Relaxed point defects in Ho2Ge2O7 (P41212)

Each is one defect in a periodic cell, named by the atoms that it adds and removes. Nearby atoms may have rearranged, and its site needn't be the most stable one. Unless it was free, the lattice is the bulk crystal's, which may come from another functional.

Ho in place of one O atom (Ge16Ho17O55, charge -1), loosely relaxed in r2SCAN:
88
Lattice="6.7779 6.7779 0 -6.7779 6.7779 0 0 0 12.3509" pbc="T T T"
O 1.866 8.934 0.029
Ho -5.716 7.695 0.355
O 2.175 5.694 0.457
O -4.705 5.803 0.517
O -0.865 11.21 0.538
O -0.509 4.442 0.889
Ho 4.3 5.733 1.3
O -0.505 7.004 1.314
Ge 0.676 5.721 1.374
Ho -2.59 5.886 1.491
O 6.364 6.838 1.617
Ge -3.839 9.087 1.62
Ge 2.654 9.104 1.632
O -3 3.684 1.661
Ho -0.777 9.232 1.698
Ho -1.048 2.504 1.842
Ge 0.714 11.992 1.876
O 3.895 7.895 2.087
O -2.871 10.482 2.172
O 1.157 2.338 2.388
O -2.621 7.93 2.441
O 1.243 8.886 2.634
O 1.327 5.469 3.019
O -4.852 6.134 3.123
O 4.443 5.676 3.524
O -2.148 5.532 3.627
O -1.101 2.889 4.022
O -1.023 9.758 4.015
Ge -2.415 10.856 4.266
Ho 4.419 7.569 4.527
Ge -2.347 4.07 4.559
Ge 1.024 6.108 4.65
Ho -2.378 7.619 4.614
O -3.609 9.607 4.619
O 3.162 9.644 4.564
Ho 1.044 2.516 4.703
Ge -5.576 6.197 4.736
O -0.223 7.328 4.748
O -0.169 0.526 4.757
Ho 0.987 9.3 4.793
O 2.31 7.197 5.284
O 0.933 4.603 5.537
O -4.423 7.291 5.546
O 1.043 11.432 5.565
O 4.586 4.854 5.939
O -2.083 4.8 6.16
O 4.594 7.765 6.712
O -2.157 7.776 6.875
O 0.409 2.338 6.996
O 0.463 9.096 7.053
Ge -0.682 1.076 7.592
O 2.836 3.215 7.621
Ge 4.058 4.473 7.585
Ho 2.519 7.772 7.562
O 0.539 6.575 7.731
Ho -4.238 7.857 7.721
Ge -0.648 7.861 7.732
O 2.857 9.936 7.714
Ge -2.718 4.426 7.775
Ho 0.835 4.406 7.763
O -6.266 6.597 7.805
Ho 0.854 11.198 7.78
O 2.978 5.723 8.295
O -3.864 5.667 8.364
O -1.24 11.162 8.535
O -1.249 4.432 8.71
O -1.35 1.526 9.214
O -1.142 8.268 9.396
O 2.358 7.97 9.792
O 1.057 3.924 9.913
O -4.219 7.945 9.932
O 1.083 10.618 10.083
Ho -4.325 5.778 10.566
Ho 2.342 5.835 10.559
O 3.517 3.889 10.703
Ge 5.635 7.459 10.742
Ge 2.29 9.445 10.717
O -3.13 3.774 10.764
Ho -1.127 10.811 10.811
Ge 2.146 2.73 10.898
Ho -0.95 4.191 10.913
O 0.197 6.2 10.895
O 0.298 13.228 10.881
Ge -1.076 7.396 10.975
O 4.399 6.358 11.304
O -2.324 6.196 11.449
O -0.893 2.033 11.9
O -1.183 8.869 11.888

Ho in place of one O atom (Ge16Ho17O55, charge -3), loosely relaxed in r2SCAN:
88
Lattice="6.7779 6.7779 0 -6.7779 6.7779 0 0 0 12.3509" pbc="T T T"
O 2.094 8.764 0
Ho 0.872 0.901 0.105
O -4.543 5.758 0.387
O 2.214 5.726 0.478
O -0.518 4.465 0.796
O -0.406 11.294 1.042
Ge 0.679 5.725 1.318
O 5.882 7.29 1.25
Ho -2.539 5.838 1.395
Ho 4.259 5.819 1.387
O -0.524 6.993 1.414
Ge -3.928 8.971 1.432
O -3.024 3.661 1.619
Ge 2.611 9.1 1.668
O -2.85 10.377 1.715
Ho -1.097 2.531 1.802
Ho -0.892 9.174 1.767
Ge 0.816 12.43 1.895
O 1.127 2.368 2.3
O -2.777 7.84 2.438
O 3.695 7.883 2.366
O 1.146 9.03 2.595
O 1.304 5.443 2.974
O 1.41 11.507 3.462
O 4.34 5.537 3.615
O -2.347 5.471 3.726
O -1.132 2.854 4.016
O -1.095 9.735 4.056
O -0.165 0.382 4.491
Ho 1.027 2.422 4.609
Ge 1.042 6.081 4.618
Ho -2.355 7.593 4.6
Ho 4.418 7.552 4.572
O -3.624 9.573 4.633
Ge -2.406 10.836 4.556
Ge -2.315 4.025 4.721
O -0.2 7.32 4.653
Ge -5.703 5.942 4.77
Ho 0.987 9.407 4.803
O 3.18 9.611 4.822
O -4.435 7.078 5.304
O 2.33 7.143 5.263
O 0.932 4.549 5.462
O 0.811 11.391 5.872
O 4.643 4.78 6.159
O -1.837 4.57 6.35
O 4.643 7.753 6.748
O 0.553 2.168 6.79
O -2.157 7.719 6.846
O 0.458 9.036 7.08
Ho 2.546 7.779 7.528
O 0.635 6.508 7.586
Ho -4.313 7.794 7.632
O 2.794 3.217 7.69
Ho 0.543 4.285 7.681
Ge -0.629 7.727 7.717
Ge -0.736 1.269 7.797
Ge 4.047 4.431 7.817
O -6.327 6.68 7.89
O 2.851 9.933 7.859
Ge -2.595 4.322 8.009
Ho 0.846 11.178 7.967
O -3.947 5.607 8.304
O 3.147 5.827 8.408
O -1.181 2.938 8.516
O -1.232 11.091 8.748
O -1.361 5.306 8.879
O -1.044 8.242 9.369
O 1.138 4.054 9.821
O 2.476 7.982 9.782
O -4.288 7.986 9.854
O 1.107 10.592 10.245
Ge 5.568 7.37 10.348
Ho -4.23 5.827 10.526
Ho 2.424 5.864 10.56
O -3.074 3.833 10.673
O 3.596 3.863 10.708
Ge 2.388 9.446 10.726
Ge 2.158 2.786 10.826
Ho -0.881 4.232 10.776
O 0.275 13.093 10.829
Ge -0.983 7.474 10.973
Ho -1.036 11.007 10.988
O 0.307 6.296 11.053
O 4.511 6.232 11.359
O -0.855 2.054 11.466
O -2.274 6.351 11.486
O -1.007 8.971 11.907

Ho in place of one O atom (Ge16Ho17O55, charge +2, atomic moments summing to 0.9 μB), loosely relaxed in r2SCAN:
88
Lattice="6.7779 6.7779 0 -6.7779 6.7779 0 0 0 12.3509" pbc="T T T"
Ho 1.077 1.077 -0.001
O 2.179 5.695 0.494
O -4.703 5.954 0.584
O -0.492 4.439 0.875
O -0.395 11.195 0.89
Ge 0.696 5.681 1.426
Ho -2.502 5.84 1.439
Ho 4.211 5.795 1.401
O -0.49 6.965 1.445
O -2.968 3.671 1.536
O 6.349 6.997 1.478
Ge -3.874 9.143 1.464
Ge 2.656 9.128 1.61
Ho -0.822 9.115 1.745
O -2.749 10.454 1.711
Ge 0.664 12.358 1.657
Ho -1.043 2.5 1.803
O 1.211 2.314 2.208
O 3.843 7.902 2.175
O -2.81 7.9 2.305
O 1.22 9.182 2.585
O 1.339 5.361 3.059
O 1.412 12.131 3.211
O -2.416 5.561 3.628
O 4.393 5.584 3.611
O -1.087 2.987 3.945
O -1.058 9.753 4.002
Ho 4.362 7.613 4.504
O -3.621 9.651 4.549
Ge -2.352 10.864 4.535
O -0.208 0.546 4.614
Ge -2.375 4.091 4.572
O -0.228 7.308 4.622
Ho -2.393 7.636 4.554
O 3.169 9.632 4.604
Ho 1.03 2.55 4.676
Ge 1.023 6.084 4.667
Ge -5.735 6.113 4.81
Ho 0.988 9.313 4.8
O 2.287 7.205 5.272
O -4.476 7.24 5.379
O 0.976 4.598 5.592
O 0.98 11.39 5.694
O 4.727 4.728 6.175
O -2.017 4.764 6.174
O 4.611 7.756 6.656
O -2.18 7.753 6.759
O 0.461 2.302 6.969
O 0.427 9.066 7.074
Ge -0.666 1.043 7.539
Ho 2.535 7.766 7.547
O 0.53 6.55 7.727
O -6.233 6.57 7.736
Ho -4.23 7.808 7.67
Ge -0.693 7.802 7.683
O 2.855 9.947 7.748
O 2.874 3.158 7.803
Ge -2.687 4.405 7.778
Ho 0.861 4.384 7.798
Ge 4.087 4.427 7.815
Ho 0.837 11.14 7.846
O -3.789 5.693 8.405
O 2.978 5.721 8.35
O -1.215 4.362 8.722
O -1.192 11.171 8.739
O 5.35 8.186 9.138
O -1.411 8.121 9.292
O 2.403 7.999 9.762
O 1.123 3.969 10.047
O -4.465 7.99 10.144
O 1.125 10.622 10.176
Ho -4.279 5.735 10.547
O 3.677 4.03 10.641
Ho 2.337 5.958 10.606
Ge 5.58 7.441 10.693
Ge 2.352 9.434 10.738
O -3.106 3.81 10.813
Ge 2.365 2.905 10.887
Ho -0.938 4.275 10.91
O 0.188 6.288 10.907
Ge -1.096 7.474 10.924
Ho -0.982 10.987 10.947
O 0.219 13.125 10.871
O -2.339 6.286 11.473
O 4.417 6.383 11.46
O -0.823 2.075 11.765
O -1.083 8.956 11.857
O 1.989 8.763 12.349

Ho in place of one O atom (Ge16Ho17O55, charge +4, atomic moments summing to 0.8 μB), loosely relaxed in r2SCAN:
88
Lattice="6.7779 6.7779 0 -6.7779 6.7779 0 0 0 12.3509" pbc="T T T"
Ho 1.291 1.331 0.101
O 2.188 5.759 0.573
O -4.643 6.121 0.579
O -0.246 11.184 0.799
O -0.46 4.429 0.882
Ho -2.492 5.842 1.419
Ho 4.261 5.881 1.377
O 6.379 7.036 1.393
O -3.003 3.686 1.512
Ge 0.695 5.671 1.488
O -0.492 6.952 1.497
Ho -0.782 9.116 1.625
Ge 2.632 9.134 1.609
Ge 0.704 12.423 1.575
O -2.582 10.537 1.7
Ho -1.093 2.495 1.799
Ge -3.874 9.397 2.099
O -2.822 7.915 2.24
O 3.835 7.93 2.207
O 1.103 2.243 2.325
O 1.204 9.166 2.593
O 1.295 5.259 3.117
O 1.388 12.146 3.157
O -2.427 5.541 3.617
O 4.432 5.634 3.617
O -1.143 2.98 3.98
O -3.746 9.721 4.024
O -1.118 9.664 3.994
Ge -2.372 10.849 4.382
Ho -2.332 7.571 4.464
Ho 4.339 7.646 4.549
Ge -2.419 4.097 4.597
O -0.243 0.555 4.652
Ho 0.899 2.552 4.694
Ge 1.052 6.045 4.71
Ge -5.775 6.108 4.74
O -0.213 7.251 4.663
O 3.127 9.644 4.669
Ho 0.956 9.3 4.792
O 2.291 7.192 5.298
O -4.485 7.253 5.292
O 1.055 4.56 5.657
O 0.902 11.413 5.67
O 4.436 4.449 6.113
O -2.018 4.774 6.198
O 4.604 7.66 6.743
O -2.225 7.847 6.653
O 0.493 2.291 7.006
O 0.397 9.085 7.077
Ho -4.264 7.641 7.47
Ge -0.666 1.048 7.609
Ho 2.487 7.749 7.569
Ge -0.761 7.839 7.628
O 0.448 6.575 7.656
O 2.833 9.931 7.747
Ge -2.722 4.392 7.789
Ge 4.067 4.438 7.812
Ho 0.709 4.454 7.818
O -6.243 6.555 7.754
Ho 0.836 11.129 7.844
O 2.979 2.989 8.208
O 2.846 5.603 8.344
O -3.823 5.695 8.402
O -1.229 11.195 8.724
O -1.268 4.38 8.751
O -1.316 1.479 9.227
O -1.545 8.041 9.227
O 2.416 7.965 9.771
Ge 2.642 2.939 10.002
O 1.132 3.876 10.062
O 1.135 10.612 10.156
O -4.397 8.051 10.449
Ho -4.281 5.728 10.604
Ho 2.349 5.965 10.719
Ge 2.345 9.41 10.741
O -3.12 3.795 10.841
O 0.197 6.247 10.8
Ge 5.704 7.472 10.772
O 3.676 4.022 10.852
Ho -0.951 4.246 10.934
Ge -1.087 7.439 10.85
O 0.322 13.164 10.926
Ho -0.927 11.027 10.971
O -2.295 6.252 11.467
O 4.48 6.411 11.458
O -0.691 2.114 11.821
O -0.986 8.935 11.753
O 1.987 8.723 12.348

Ho in place of one O atom (Ge16Ho17O55, charge -2, atomic moments summing to 0.8 μB), loosely relaxed in r2SCAN:
88
Lattice="6.7779 6.7779 0 -6.7779 6.7779 0 0 0 12.3509" pbc="T T T"
Ho 0.811 0.833 0.116
O -4.538 5.791 0.416
O 2.191 5.732 0.503
O -0.51 4.467 0.797
O -0.396 11.283 1.024
O 5.831 7.346 1.242
Ge 0.669 5.724 1.366
Ho -2.534 5.823 1.381
Ho 4.245 5.86 1.383
Ge -3.977 9.078 1.416
O -0.536 6.99 1.461
O -3.04 3.652 1.593
Ge 2.592 9.093 1.66
Ho -0.901 9.175 1.734
O -2.847 10.415 1.652
Ho -1.116 2.566 1.817
Ge 0.805 12.405 1.923
O 1.146 2.353 2.248
O -2.882 7.861 2.319
O 3.659 7.881 2.387
O 1.124 9.066 2.58
O 1.265 5.385 3.02
O 1.442 11.541 3.467
O 4.353 5.538 3.612
O -2.359 5.487 3.697
O -1.125 2.885 4.01
O -1.11 9.725 4.024
O -0.157 0.406 4.484
Ho 1.022 2.448 4.635
Ho -2.364 7.605 4.556
Ho 4.413 7.561 4.571
O -3.632 9.583 4.587
Ge -2.402 10.838 4.555
Ge -2.33 4.047 4.71
Ge 1.033 6.078 4.656
O -0.207 7.319 4.657
Ge -5.704 5.962 4.787
Ho 0.983 9.406 4.795
O 3.178 9.619 4.806
O -4.429 7.091 5.314
O 2.328 7.153 5.264
O 0.956 4.554 5.52
O 0.796 11.395 5.864
O 4.638 4.749 6.171
O -1.855 4.599 6.332
O 4.649 7.737 6.75
O 0.586 2.179 6.787
O -2.157 7.724 6.786
O 0.463 9.044 7.079
Ho 2.546 7.773 7.531
O 0.623 6.511 7.574
Ho -4.29 7.771 7.629
Ho 0.612 4.287 7.734
Ge -0.639 7.733 7.678
Ge -0.716 1.277 7.77
O 2.821 3.176 7.763
Ge 4.056 4.417 7.834
O -6.31 6.689 7.884
O 2.866 9.935 7.865
Ge -2.575 4.321 7.994
Ho 0.854 11.18 7.964
O -3.927 5.611 8.329
O 3.072 5.772 8.404
O -1.15 2.932 8.499
O -1.224 11.122 8.767
O -1.338 5.281 8.884
O -1.128 8.221 9.323
O 2.491 7.968 9.777
O -4.329 7.975 9.927
O 1.167 3.97 9.957
O 1.124 10.577 10.246
Ge 5.575 7.364 10.316
Ho -4.23 5.787 10.549
Ho 2.431 5.876 10.59
O -3.068 3.809 10.724
O 3.642 3.88 10.75
Ge 2.394 9.422 10.731
Ge 2.276 2.761 10.842
Ho -0.892 4.236 10.788
O 0.267 13.057 10.825
Ge -0.992 7.467 10.926
O 0.304 6.298 11.002
Ho -0.993 11.019 11.009
O -0.751 2.054 11.415
O 4.514 6.259 11.37
O -2.273 6.35 11.482
O -1.001 8.952 11.881
O 2.087 8.726 12.346

Ho in place of one Ge atom (Ge15Ho17O56, charge -1), loosely relaxed in r2SCAN:
88
Lattice="6.7779 6.7779 0 -6.7779 6.7779 0 0 0 12.3509" pbc="T T T"
O -4.632 5.781 0.508
O 2.148 5.81 0.577
O -0.463 4.501 0.91
O -0.471 11.266 0.855
Ho -2.578 5.785 1.444
Ho 4.238 5.787 1.382
Ge 0.659 12.529 1.423
Ge 0.655 5.775 1.5
O 6.237 7.023 1.465
O -2.889 3.623 1.585
O -0.575 7.025 1.604
Ge 2.685 9.13 1.599
Ge -4.104 9.155 1.598
O -2.881 10.407 1.569
Ho -0.896 2.408 1.664
Ho -0.89 9.196 1.688
O -3.01 7.872 2.181
O 3.818 7.872 2.193
O 1.168 2.438 2.491
O 1.203 9.163 2.527
O 1.327 12.176 3.034
O 1.254 5.46 3.142
O 4.391 5.547 3.592
O -2.438 5.557 3.661
O -1.119 2.961 3.954
O -1.104 9.702 3.975
O -3.685 9.685 4.447
O -0.279 0.514 4.548
Ho 4.356 7.632 4.452
Ho -2.472 7.656 4.468
Ge -2.38 10.843 4.531
Ge -2.355 4.084 4.599
Ge -5.801 6.076 4.647
Ho 0.962 2.505 4.711
O 3.155 9.656 4.657
Ge 1.004 6.065 4.806
Ho 0.996 9.296 4.784
O -0.297 7.252 4.965
O -4.569 7.227 5.207
O 2.319 7.19 5.229
O 0.95 4.523 5.628
O 0.945 11.387 5.596
O 4.67 4.72 6.162
O -2.003 4.764 6.221
O -2.489 8.007 6.526
O 4.657 7.78 6.633
O 0.443 2.241 7.013
O 0.78 9.092 6.973
Ho -0.683 7.664 7.518
Ge -0.684 0.986 7.62
O 0.957 6.357 7.642
Ho 2.653 7.74 7.59
Ho -4.306 7.802 7.557
O -6.302 6.467 7.666
Ge 4.158 4.381 7.841
Ho 0.965 11.087 7.827
O 2.844 3.216 7.881
Ho 0.877 4.299 7.861
Ge -2.65 4.469 7.867
O 3.012 9.926 7.929
O -3.818 5.731 8.364
O 3.375 5.788 8.564
O -1.1 10.847 8.666
O -1.156 4.55 8.771
O -1.324 1.391 9.24
O -1.612 7.951 9.387
O -4.519 8.017 9.78
O 2.376 8.008 9.79
O 1.11 3.895 10.174
O 1.139 10.652 10.159
Ge 2.365 2.724 10.699
Ho -4.379 5.96 10.663
Ho 2.389 5.957 10.667
Ge 2.404 9.505 10.688
O -3.115 3.945 10.75
O 3.641 3.921 10.805
O 0.204 13.022 10.829
Ge 5.741 7.483 10.87
Ho -0.972 11.005 10.905
Ho -0.963 4.301 10.986
O 0.221 6.292 10.965
Ge -1.095 7.466 10.962
O 4.461 6.389 11.481
O -2.33 6.322 11.597
O -0.958 2.196 11.796
O -0.927 8.974 11.856
O -4.711 8.801 12.314
O 2.105 8.804 12.307

Ge in place of one O atom (Ge17Ho16O55, charge +2), loosely relaxed in r2SCAN:
88
Lattice="6.7779 6.7779 0 -6.7779 6.7779 0 0 0 12.3509" pbc="T T T"
O -4.655 5.771 0.543
O 2.162 5.804 0.553
O -0.468 4.472 0.915
O -0.479 11.275 0.879
Ge 0.637 5.784 1.413
Ho 4.233 5.799 1.41
O -0.588 7.051 1.418
O -2.892 3.599 1.538
Ho -2.63 5.751 1.482
O 6.228 7.012 1.549
Ge 0.652 12.524 1.482
Ge 2.688 9.101 1.565
Ge -4.118 9.173 1.616
O -2.899 10.426 1.615
Ho -0.879 2.392 1.716
Ho -0.898 9.243 1.708
O -3.01 7.883 2.188
O 3.808 7.871 2.226
O 1.21 9.151 2.51
O 1.185 2.419 2.555
O 1.228 5.482 3.079
O 1.329 12.157 3.101
O 4.358 5.577 3.619
O -2.429 5.578 3.69
O -1.095 2.983 3.988
O -1.103 9.717 3.96
Ho -2.539 7.706 4.386
Ho 4.396 7.637 4.471
O -3.686 9.722 4.527
Ge -2.364 10.865 4.532
O -0.23 0.548 4.648
Ge -2.332 4.104 4.628
Ho 0.964 2.548 4.748
Ge -5.759 6.106 4.705
Ge 1.072 6.084 4.712
Ho 1.053 9.434 4.691
O 3.194 9.659 4.706
O -0.281 7.273 4.899
O -4.5 7.24 5.279
O 2.308 7.214 5.301
O 0.98 4.659 5.72
O 1.004 11.41 5.651
O -1.958 4.778 6.242
O -1.99 11.502 6.15
O -2.252 8.144 6.517
O 4.696 7.765 6.69
Ge -0.6 7.595 6.785
O 0.641 8.96 6.908
O 0.513 2.239 7.074
Ho 2.716 7.851 7.549
Ho -4.182 7.752 7.574
Ge -0.624 0.975 7.66
O -6.212 6.484 7.716
O 2.948 3.124 7.835
Ge 4.149 4.407 7.773
O 3.012 9.962 7.849
Ho 0.887 11.082 7.844
Ho 1.071 4.18 7.869
Ge -2.633 4.511 7.866
O 2.982 5.684 8.28
O -3.797 5.729 8.397
O -1.165 11.082 8.717
O -1.099 4.733 8.789
Ge -0.02 6.503 8.899
O -1.308 1.416 9.257
O -1.25 7.701 9.444
O 2.368 7.975 9.738
O -4.321 7.994 9.807
O 1.095 10.606 10.143
O 1.067 3.802 10.156
O -3.122 3.882 10.643
Ge 2.374 2.702 10.732
O 3.606 3.952 10.745
Ho -4.402 5.923 10.684
Ho 2.405 5.917 10.691
Ge 2.37 9.469 10.672
O 0.221 13.043 10.837
Ge 5.741 7.473 10.882
Ho -0.993 11.059 10.936
Ho -1.005 4.175 11.063
O 0.185 6.249 11.109
Ge -1.144 7.436 11.237
O 4.465 6.348 11.439
O -2.383 6.245 11.634
O -1.011 2.144 11.858
O -1.128 9.036 11.876
O 2.017 2.053 12.346
O 2.063 8.764 12.283

Ge in place of one O atom (Ge17Ho16O55, charge +4), loosely relaxed in r2SCAN:
88
Lattice="6.7779 6.7779 0 -6.7779 6.7779 0 0 0 12.3509" pbc="T T T"
Ge 1.112 1.114 -0.001
O 2.005 8.779 -0.001
O 2.163 5.819 0.534
O -4.663 5.975 0.529
O -0.466 4.473 0.882
O -0.466 11.276 0.908
O -0.211 0.362 1.315
Ho -2.532 5.832 1.419
Ho 4.193 5.799 1.371
O -2.949 3.666 1.547
Ge 0.683 5.725 1.47
O -0.539 6.978 1.518
O -2.864 10.412 1.535
Ge 2.674 9.121 1.613
Ge 0.712 12.402 1.573
Ho -0.84 9.12 1.669
Ho -0.989 2.519 1.775
O 3.888 7.897 2.166
O -2.918 7.882 2.336
Ge -3.913 9.351 2.401
O 1.142 2.422 2.497
O 1.206 9.17 2.556
O 1.4 5.385 3.07
O 1.397 12.138 3.151
O -2.399 5.521 3.612
O 4.462 5.57 3.577
O -1.128 2.942 3.991
O -1.114 9.663 3.982
O -3.695 9.731 4.225
Ho -2.316 7.501 4.545
Ho 4.347 7.626 4.511
Ge -2.302 10.866 4.494
O -0.246 0.515 4.631
Ge -2.404 4.067 4.576
O 3.135 9.621 4.612
Ge -5.756 6.092 4.747
Ge 1.076 6.054 4.694
O -0.196 7.252 4.668
Ho 0.873 2.514 4.801
Ho 0.981 9.29 4.776
O -4.489 7.247 5.295
O 2.313 7.188 5.3
O 1.043 4.568 5.634
O 0.926 11.386 5.656
O 4.584 4.583 6.175
O -2.021 4.762 6.173
O 4.607 7.702 6.696
O -2.211 7.819 6.718
O 0.407 9.092 7.047
O 0.469 2.29 7.052
Ho -4.266 7.651 7.548
Ge -0.686 1.024 7.603
Ho 2.511 7.76 7.573
O -6.265 6.532 7.718
O 0.473 6.583 7.683
Ge -0.725 7.855 7.656
O 2.844 9.914 7.734
Ge -2.711 4.376 7.771
Ho 0.726 4.463 7.807
Ho 0.85 11.126 7.84
Ge 4.089 4.476 7.856
O 2.954 3.082 8.127
O -3.836 5.65 8.361
O 2.884 5.663 8.368
O -1.257 4.378 8.735
O -1.207 11.241 8.773
O 5.363 8.18 9.2
O -1.392 8.179 9.281
O 2.393 7.986 9.793
O -4.357 7.921 9.853
Ge 2.576 2.866 9.951
O 1.107 3.863 10.017
O 1.121 10.668 10.186
Ho -4.258 5.791 10.577
Ho 2.342 5.94 10.682
Ge 2.345 9.452 10.738
O -3.109 3.829 10.806
O 3.636 3.915 10.815
O 0.201 6.239 10.831
Ge 5.626 7.49 10.776
Ho -0.945 4.245 10.929
Ge -1.052 7.462 10.88
O -6.416 6.563 11.033
Ho -0.977 10.971 10.979
O 4.498 6.316 11.443
O -2.303 6.312 11.467
O -0.794 2.115 11.82
O -0.956 8.941 11.817

Ge in place of one O atom (Ge17Ho16O55, charge +6), loosely relaxed in r2SCAN:
88
Lattice="6.7779 6.7779 0 -6.7779 6.7779 0 0 0 12.3509" pbc="T T T"
O 1.973 8.75 -0.001
O 2.191 5.821 0.6
O -4.7 6.3 0.559
O -0.499 4.5 0.885
O -0.307 11.274 0.862
O -0.261 0.355 1.339
O 1.4 2.307 1.335
Ho 4.245 5.842 1.365
Ho -2.473 5.856 1.398
O -2.677 10.453 1.437
O -2.965 3.68 1.469
Ge 0.695 5.706 1.5
O -0.493 6.986 1.528
Ho -0.747 9.128 1.618
Ge 2.667 9.126 1.602
Ge 0.738 12.443 1.62
Ho -1.034 2.554 1.749
Ge -3.8 9.336 2.104
O -2.825 7.883 2.242
O 3.908 7.937 2.166
O 1.234 9.208 2.586
O 1.255 5.214 3.122
O -5.277 5.39 3.151
O -2.376 5.516 3.586
O 4.394 5.558 3.613
O -1.061 2.991 3.93
O 2.883 2.964 3.893
O -1.204 9.63 3.974
Ge -2.447 10.8 4.431
O -0.198 0.576 4.483
Ho -2.28 7.501 4.478
Ho 4.353 7.63 4.505
Ge -2.373 4.08 4.575
O 3.172 9.629 4.632
Ge 1.079 6.045 4.709
Ge -5.747 6.126 4.723
O -0.17 7.267 4.656
Ho 0.969 9.313 4.786
Ho 0.869 2.573 4.884
O 2.324 7.193 5.28
O -4.481 7.281 5.303
O 1.06 4.589 5.7
O 0.835 11.447 5.657
O -1.994 4.777 6.175
O -2.588 10.96 6.173
O -2.188 7.831 6.649
O 4.667 7.608 6.694
O 0.499 2.298 7.04
O 0.413 9.103 7.065
Ho -4.205 7.645 7.463
Ge -0.652 1.031 7.625
Ho 2.533 7.746 7.56
Ge -0.732 7.857 7.639
O 0.489 6.608 7.693
O 2.851 9.949 7.714
Ge -2.698 4.404 7.774
Ho 0.852 11.131 7.845
Ge 4.021 4.331 7.915
Ho 0.722 4.497 7.871
O -6.201 6.583 7.868
O 2.85 5.574 8.37
O -3.788 5.716 8.418
O -3.814 9.66 8.454
O -1.221 11.178 8.734
O -1.263 4.404 8.764
O -1.38 1.507 9.2
O -1.557 8.042 9.227
O 2.434 8.011 9.762
O 1.106 3.951 10.106
Ge 2.559 2.977 10.243
O 1.158 10.683 10.184
Ho -4.223 5.743 10.6
Ho 2.352 6.028 10.729
Ge 5.668 7.515 10.729
Ge 2.349 9.443 10.748
O 0.21 6.284 10.821
Ge -1.069 7.472 10.847
O -3.098 3.812 10.88
O 3.676 4.101 10.903
Ho -0.921 4.303 10.949
O -6.419 6.516 11.01
O -4.467 8.179 11.016
Ho -0.936 11.019 10.982
O -2.276 6.277 11.461
O 4.498 6.471 11.486
O -0.956 8.967 11.749
O -0.475 2.077 11.791
Ge 1.045 1.044 12.349

Ge in place of one O atom (Ge17Ho16O55, charge -2), loosely relaxed in r2SCAN:
88
Lattice="6.7779 6.7779 0 -6.7779 6.7779 0 0 0 12.3509" pbc="T T T"
O 2.083 8.864 -0.001
O -4.594 5.18 0.419
O 2.171 5.755 0.489
O -0.475 4.483 0.871
O -0.499 11.279 0.86
Ge 0.734 12.544 1.287
Ho -2.618 5.8 1.422
Ge 0.667 5.76 1.392
Ho 4.221 5.779 1.437
O -0.547 7.024 1.438
O 6.194 6.952 1.605
Ge 2.728 9.179 1.634
Ho -0.822 2.397 1.724
Ge -4.125 9.137 1.716
Ho -0.884 9.204 1.7
O -2.869 10.404 1.737
O -2.809 3.63 1.789
O -2.903 7.888 2.35
O 3.78 7.862 2.265
O 1.217 9.244 2.542
O 1.218 2.613 2.77
O -5.276 5.595 2.934
O 1.423 5.591 3.009
O -2.331 5.565 3.638
O 4.347 5.579 3.665
O -1.102 2.9 4.044
O -1.072 9.753 3.994
Ge -2.352 4.069 4.546
Ho -2.366 7.638 4.519
Ho 4.404 7.64 4.541
O -0.217 0.511 4.647
Ge -5.713 6.1 4.587
O -0.204 7.332 4.642
O 3.155 9.639 4.638
Ge -2.355 10.862 4.569
Ge 1.059 6.119 4.659
O -3.586 9.627 4.718
Ho 1.004 9.308 4.755
Ho 0.997 2.523 4.853
O -4.458 7.194 5.247
O 2.315 7.218 5.32
O 0.988 11.406 5.543
O 0.963 4.64 5.585
O -2.042 4.742 6.17
O 4.777 4.783 6.172
O -2.139 7.742 6.761
O 4.63 7.769 6.813
O 0.438 9.094 7.028
O 0.417 2.322 7.098
Ho -4.256 7.776 7.493
O 2.851 3.194 7.629
Ho 2.528 7.783 7.593
O -6.268 6.562 7.698
O 0.552 6.575 7.703
Ge -0.661 7.837 7.688
O 2.862 9.934 7.708
Ge -0.674 1.07 7.769
Ge -2.709 4.427 7.796
Ho 0.864 4.413 7.829
Ge 4.084 4.426 7.778
Ho 0.864 11.183 7.814
O -3.875 5.678 8.305
O 2.976 5.708 8.355
O -1.213 4.445 8.705
O -1.199 11.124 8.681
O -1.191 8.197 9.339
O -1.162 1.512 9.425
O -4.166 7.997 9.574
O 2.473 7.994 9.806
O 1.112 3.877 9.996
O 1.085 10.553 10.084
Ge 2.36 2.656 10.629
O 3.627 3.911 10.613
O -3.148 3.97 10.563
Ho -4.38 5.957 10.624
Ho 2.432 5.897 10.65
Ge 2.405 9.504 10.715
O 0.178 12.962 10.74
Ho -0.978 4.155 10.92
O 0.249 6.23 10.904
Ho -0.998 10.997 10.909
Ge -1.016 7.442 10.955
Ge 5.782 7.514 11.073
O -2.291 6.297 11.475
O 4.51 6.28 11.489
O -1.602 2.184 11.936
O -1.026 8.945 11.859
Ge -5.32 8.227 12.342
